Relaxed structures: CaMg3As2N6

In CaMg3As2N6, every As atom was replaced by P, Sb, Ta or Bi. Each began in the structure of CaMg3As2N6, and the atoms and the lattice relaxed within its symmetry.

CaMg3P2N6 (P1), relaxed in PBEsol:
12
Lattice="4.971 -2.8879 0.0068 4.9686 2.8837 0.0135 0.0103 0.0062 4.8147" pbc="T T T"
N 4.954 0.622 1.689
N 3.587 -1.74 2.023
N 6.346 -1.731 2.225
Mg 6.604 1.853 2.348
Mg 3.406 1.969 2.345
P 4.925 -0.911 2.431
N 4.758 -0.562 4.078
N 6.441 1.545 4.458
N 3.742 1.888 4.473
Ca 6.595 -1.913 4.669
Mg 3.373 -1.92 4.769
P 4.993 0.927 4.811

CaMg3Sb2N6 (P1), relaxed in PBEsol:
12
Lattice="5.2743 -3.0286 0.0013 5.282 3.0416 0.0073 0.0043 0.0052 5.3604" pbc="T T T"
Mg 8.779 0.993 0.034
N 5.271 0.925 2.033
N 3.592 -1.95 2.102
N 6.958 -1.956 2.335
Sb 5.233 -1.032 2.678
Mg 8.8 -0.926 2.704
Mg 7.073 2.005 2.703
N 5.088 -0.843 4.703
N 7.01 1.787 4.778
N 3.749 2.096 4.777
Ca 1.802 0.994 5.262
Sb 5.295 1.064 5.342

CaMg3Ta2N6 (P1), relaxed in PBEsol:
12
Lattice="5.2062 -3.0617 0.002 5.1974 3.0465 -0.0018 0 -0.0032 5.2324" pbc="T T T"
N 5.192 0.896 1.97
N 3.591 -1.971 2.086
N 6.793 -1.978 2.314
Ta 5.154 -1.004 2.614
Mg 8.682 -0.958 2.604
Mg 6.96 2.001 2.599
N 5.032 -0.855 4.566
N 6.856 1.775 4.685
N 3.739 2.075 4.689
Ca 1.761 0.976 5.11
Ta 5.209 1.005 5.223
Mg 8.651 0.966 5.225

CaMg3Bi2N6 (P1), relaxed in PBEsol:
12
Lattice="5.3597 -3.0621 0.0041 5.3786 3.0943 0.0062 0.0051 0.0018 5.5427" pbc="T T T"
Mg 8.918 1.025 0.047
N 3.568 -2.022 2.126
N 5.362 1.041 2.172
N 7.153 -2.023 2.356
Bi 5.319 -1.074 2.768
Mg 8.928 -0.928 2.813
Mg 7.204 2.046 2.811
N 5.197 -0.938 4.933
N 9.103 -0.888 4.886
N 7.2 1.874 4.886
Ca 1.863 1.006 5.48
Bi 5.392 1.121 5.527

CaMg3Ta2N6 (P1), held on the lattice of CaMg3As2N6, relaxed in r2SCAN:
12
Lattice="5.0924 -2.9461 -0.0005 5.0966 2.9534 0.0096 0.0046 0.0089 5.0757" pbc="T T T"
N 3.485 -1.902 2.014
N 5.085 0.923 1.96
N 6.678 -1.904 2.243
Ta 5.041 -0.97 2.537
Mg 8.487 -0.908 2.513
Mg 6.822 1.951 2.515
N 4.925 -0.84 4.473
N 6.746 1.739 4.542
N 3.659 2.046 4.535
Ca 1.755 0.963 4.96
Ta 5.112 1.008 5.073
Mg 8.474 0.967 5.077

CaMg3Ta2N6 (P1), held on the lattice of CaMg3As2N6, relaxed in PBEsol:
12
Lattice="5.0989 -2.9522 -0.0008 5.104 2.961 0.009 0.0042 0.0087 5.0598" pbc="T T T"
N 3.491 -1.906 2.016
N 5.092 0.926 1.958
N 6.685 -1.907 2.23
Ta 5.05 -0.967 2.526
Mg 8.495 -0.911 2.496
Mg 6.832 1.96 2.499
N 4.944 -0.846 4.463
N 6.753 1.757 4.534
N 3.654 2.041 4.529
Ca 1.755 0.965 4.943
Ta 5.119 1.006 5.056
Mg 8.486 0.969 5.053
